Relaxed structures from a DFT study of the aqueous equilibrium [Sn(H2O)5]²⁺ + C6H5O7³⁻ ⇌ [Sn(C6H5O7)(H2O)]⁻ + 4 H2O; ligand, in any protonation state: citrate

They can include metastable forms and fragments. Learned potentials proposed many of the starting structures.

A dissolved species (6 C, 5 H, 7 O and 1 Sn atoms, charge -1, singlet), relaxed in B3LYP-D4 in a continuum of water:
19
pbc="F F F"
Sn 0.043 0.103 -2.951
O -0.212 -0.905 -1.104
C 0.004 -0.029 -0.007
C 1.513 0.136 0.261
C 2.397 0.684 -0.858
O 1.981 0.683 -2.087
O 3.529 1.089 -0.558
C -0.669 -0.63 1.242
C -2.132 -0.987 1.059
O -2.478 -1.423 -0.144
O -2.953 -0.923 1.962
C -0.603 1.376 -0.324
O -0.758 1.647 -1.579
O -0.875 2.162 0.588
H 1.671 0.764 1.149
H 1.915 -0.863 0.503
H -0.572 0.04 2.105
H -0.147 -1.57 1.488
H -1.654 -1.352 -0.746

A dissolved species (6 C, 5 H, 7 O and 1 Sn atoms, charge -1, singlet), relaxed in B3LYP-D4 in a continuum of water:
19
pbc="F F F"
Sn -0.522 -1.841 2.401
O -1.037 -0.35 1
C 0.106 0.174 0.345
C 0.555 -0.772 -0.793
C 0.916 -2.216 -0.44
O 0.554 -2.728 0.695
O 1.53 -2.881 -1.286
C -0.245 1.565 -0.221
C -1.527 1.619 -1.033
O -2.51 0.82 -0.646
O -1.683 2.391 -1.969
C 1.276 0.314 1.361
O 1.184 -0.425 2.42
O 2.23 1.06 1.124
H 1.412 -0.338 -1.327
H -0.269 -0.842 -1.523
H 0.572 1.962 -0.834
H -0.396 2.261 0.623
H -2.147 0.227 0.104

A dissolved species (6 C, 7 H, 8 O and 1 Sn atoms, charge -1, singlet), relaxed in B3LYP-D4 in a continuum of water:
22
pbc="F F F"
Sn -0.553 -0.106 2.551
O 0.493 -0.628 0.771
C 0.357 0.37 -0.231
C 1.399 1.484 -0.016
C 1.385 2.23 1.319
O 0.708 1.771 2.315
O 2.069 3.266 1.403
C 0.586 -0.286 -1.61
C -0.259 -1.522 -1.856
O -0.709 -1.821 -2.953
O -0.453 -2.3 -0.801
C -1.07 1.004 -0.177
O -1.711 0.862 0.935
O -1.513 1.623 -1.149
H 2.398 1.024 -0.102
H 1.326 2.23 -0.82
H 1.638 -0.614 -1.657
H 0.42 0.431 -2.422
O -2.286 -2.064 1.649
H -2.066 -2.258 0.722
H -2.112 -2.895 2.118
H -0.045 -1.803 0.011

A dissolved species (6 C, 9 H, 9 O and 1 Sn atoms, charge -1, singlet), relaxed in B3LYP-D4 in a continuum of water:
25
pbc="F F F"
Sn 0.73 -2.539 -0.532
O 0.788 -0.438 -0.422
C 0.603 0.21 0.817
C -0.899 0.616 1.019
C -1.604 0.888 -0.31
O -1.62 2.048 -0.77
O -2.142 -0.118 -0.898
C 1.557 1.426 0.879
C 1.595 2.298 -0.363
O 1.772 3.508 -0.315
O 1.501 1.672 -1.525
C 0.94 -0.765 1.976
O 1.006 -2.011 1.655
O 1.086 -0.334 3.127
H -1.428 -0.2 1.527
H -0.949 1.506 1.66
H 2.589 1.05 0.993
H 1.338 2.057 1.747
O -0.494 -1.484 -2.757
O -1.525 -2.429 0.031
H -1.867 -1.516 -0.299
H -1.126 -0.907 -2.274
H 1.249 0.7 -1.32
H -1.048 -2.135 -3.215
H -2.052 -3.102 -0.43

A dissolved species (6 C, 7 H, 8 O and 1 Sn atoms, charge -1, singlet), relaxed in B3LYP-D4 in a continuum of water:
22
pbc="F F F"
Sn -0.937 2.336 -0.597
O -0.111 0.4 -0.891
C 0.455 -0.132 0.295
C 1.418 -1.272 -0.092
C 2.458 -0.889 -1.128
O 3.581 -1.375 -1.158
O 2.071 -0.014 -2.043
C -0.653 -0.696 1.207
C -1.731 0.259 1.717
O -1.933 1.395 1.13
O -2.421 -0.107 2.682
C 1.221 0.986 1.073
O 0.876 2.192 0.794
O 2.073 0.68 1.92
H 0.819 -2.083 -0.54
H 1.926 -1.68 0.789
H -0.206 -1.192 2.081
H -1.183 -1.477 0.636
O -2.993 1.045 -1.724
H 1.12 0.287 -1.793
H -2.795 0.095 -1.685
H -3.053 1.243 -2.673

A dissolved species (6 C, 7 H, 8 O and 1 Sn atoms, charge -1, singlet), relaxed in B3LYP-D4 in a continuum of water:
22
pbc="F F F"
Sn -0.413 2.531 -0.927
O -0.846 0.699 0.035
C 0.265 0.152 0.722
C 1.23 -0.535 -0.274
C 1.855 0.309 -1.385
O 1.317 1.431 -1.74
O 2.864 -0.136 -1.953
C -0.259 -0.874 1.748
C -1.236 -1.891 1.183
O -1.328 -3.03 1.622
O -2.034 -1.472 0.214
C 1.039 1.284 1.455
O 0.858 2.466 0.984
O 1.798 1.012 2.396
H 2.05 -1.022 0.273
H 0.675 -1.338 -0.789
H 0.564 -1.413 2.231
H -0.811 -0.334 2.536
O -1.587 1.046 -2.815
H -1.743 -0.514 -0.027
H -2.432 1.412 -3.124
H -1.824 0.218 -2.365

A dissolved species with 12 outer waters (6 C, 29 H, 19 O and 1 Sn atoms, charge -1, singlet), relaxed in B3LYP-D4 in a continuum of water:
55
pbc="F F F"
Sn 0.268 -1.94 -2.82
O -0.03 -2.091 -0.705
C -0.005 -0.823 -0.07
C 1.436 -0.361 0.208
C 2.376 -0.198 -0.977
O 2.056 -0.634 -2.131
O 3.476 0.367 -0.754
C -0.725 -0.939 1.291
C -2.124 -1.492 1.21
O -2.313 -2.46 0.327
O -3.05 -1.109 1.917
C -0.714 0.223 -0.99
O -0.834 -0.104 -2.228
O -1.104 1.305 -0.531
H 1.419 0.593 0.755
H 1.903 -1.098 0.881
H -0.742 0.02 1.816
H -0.147 -1.648 1.908
H -1.453 -2.555 -0.22
O -2.167 -2.95 -2.999
H -2.383 -3.104 -3.933
H -2.938 -2.457 -2.62
O 0.578 -4.715 -0.097
H -0.223 -5.004 -0.587
H 0.521 -3.737 -0.16
O 4.809 3.837 -0.028
H 4.753 3.391 -0.904
H 4.609 3.11 0.611
O 1.717 3.193 2.339
H 0.77 2.954 2.198
H 1.895 3.926 1.706
O -0.954 2.663 1.864
H -1.517 2.158 2.494
H -0.99 2.14 1.031
O 3.967 1.737 1.597
H 3.749 1.186 0.808
H 3.11 2.141 1.873
O -2.6 1.13 3.542
H -2.792 0.334 2.997
H -3.463 1.545 3.692
O 4.479 2.332 -2.371
H 5.299 2.039 -2.796
H 4.145 1.538 -1.885
O -1.759 -5.317 -1.567
H -1.936 -4.491 -2.074
H -2.507 -5.393 -0.955
O 2.451 5.139 0.463
H 3.333 4.745 0.24
H 2.651 6.009 0.841
O -4.601 0.662 -0.066
H -4.512 -0.078 -0.701
H -4.192 0.31 0.741
O -4.19 -1.726 -1.627
H -5.033 -2.195 -1.726
H -3.773 -2.109 -0.828

A dissolved species with 12 outer waters (6 C, 31 H, 20 O and 1 Sn atoms, charge -1, singlet), relaxed in B3LYP-D4 in a continuum of water:
58
pbc="F F F"
Sn 0.097 0.093 2.317
O 1.476 0.116 0.68
C 1.238 1.174 -0.237
C 2.039 2.421 0.174
C 1.796 2.964 1.578
O 1.02 2.347 2.38
O 2.397 4.023 1.887
C 1.688 0.73 -1.652
C 1.267 -0.668 -2.05
O 0.951 -0.974 -3.202
O 1.303 -1.582 -1.111
C -0.277 1.545 -0.261
O -1.003 1.088 0.695
O -0.715 2.266 -1.169
H 3.112 2.18 0.107
H 1.86 3.239 -0.54
H 2.791 0.717 -1.665
H 1.352 1.443 -2.412
O -0.876 -1.847 1.155
H -1.328 -1.588 0.307
H -1.614 -2.181 1.731
H 1.433 -1.083 -0.216
O -0.417 -4.333 -0.308
H -0.457 -3.97 -1.219
H -0.471 -3.541 0.265
O 4.001 -0.113 1.726
H 3.107 -0.027 1.316
H 4.239 -1.043 1.601
O 4.026 5.337 0.117
H 4.297 6.138 0.588
H 3.437 4.86 0.752
O -2.895 -5.507 -0.255
H -1.976 -5.135 -0.225
H -2.964 -6.071 0.53
O 0.105 3.207 4.815
H -0.798 3.522 4.661
H 0.427 2.92 3.924
O -2.254 -1.504 -1.159
H -1.797 -2.084 -1.809
H -2.43 -0.655 -1.638
O -2.682 0.83 -2.534
H -2.136 1.453 -2.009
H -2.141 0.688 -3.347
O -4.18 -3.065 0.106
H -3.574 -2.468 -0.392
H -3.81 -3.966 -0.05
O -3.02 -2.759 2.552
H -3.448 -2.051 3.057
H -3.558 -2.85 1.721
O -0.761 -3.154 -2.845
H -1.13 -3.549 -3.65
H -0.093 -2.494 -3.139
O -0.935 0.471 -4.669
H -1.228 -0.129 -5.372
H -0.208 -0.008 -4.214
O 2.1 5.193 4.382
H 2.242 4.802 3.488
H 1.378 4.634 4.736

A dissolved species with 12 outer waters (6 C, 33 H, 21 O and 1 Sn atoms, charge -1, singlet), relaxed in B3LYP-D4 in a continuum of water:
61
pbc="F F F"
Sn -0.739 1.281 1.391
O 0.456 0.364 -0.14
C 0.781 1.201 -1.242
C 1.933 2.155 -0.877
C 1.712 3.128 0.277
O 0.78 2.927 1.137
O 2.492 4.099 0.366
C 1.23 0.293 -2.405
C 0.24 -0.794 -2.766
O 0.11 -1.238 -3.901
O -0.474 -1.286 -1.768
C -0.469 2.042 -1.649
O -1.383 2.154 -0.761
O -0.517 2.574 -2.772
H 2.803 1.538 -0.597
H 2.23 2.739 -1.759
H 2.152 -0.225 -2.091
H 1.467 0.874 -3.301
O -0.859 -1.667 1.854
H -0.106 -2.248 1.608
H -0.791 -1.532 2.826
H -0.222 -0.765 -0.917
O 1.207 0.506 3.035
H 1.708 -0.142 2.488
H 0.666 -0.025 3.658
O -3.012 -2.934 0.973
H -3.286 -3.633 1.587
H -2.205 -2.513 1.387
O 1.012 2.798 -5.102
H 1.11 1.883 -5.445
H 0.523 2.691 -4.258
O 4.68 -0.762 -0.517
H 3.878 -0.902 0.044
H 5.118 -1.625 -0.539
O -4.23 -0.524 1.535
H -3.92 -1.44 1.329
H -5.196 -0.589 1.593
O -1.052 -3.925 -0.873
H -1.814 -3.699 -0.296
H -0.896 -3.102 -1.375
O -3.248 0.209 4.037
H -3.598 -0.066 3.155
H -3.933 -0.051 4.671
O -3.778 0.669 -1.016
H -3.887 0.295 -0.116
H -2.962 1.206 -0.969
O 2.411 -1.036 1.024
H 1.742 -0.505 0.514
H 2.054 -1.948 0.985
O 1.036 -3.492 0.863
H 0.332 -3.756 0.216
H 1.178 -4.264 1.431
O -0.784 -0.858 4.481
H -0.802 -1.466 5.234
H -1.696 -0.473 4.411
O 1.292 0.137 -6.012
H 0.75 -0.051 -6.793
H 0.878 -0.383 -5.285
O 2.174 5.718 2.558
H 1.468 5.326 3.092
H 2.257 5.112 1.779
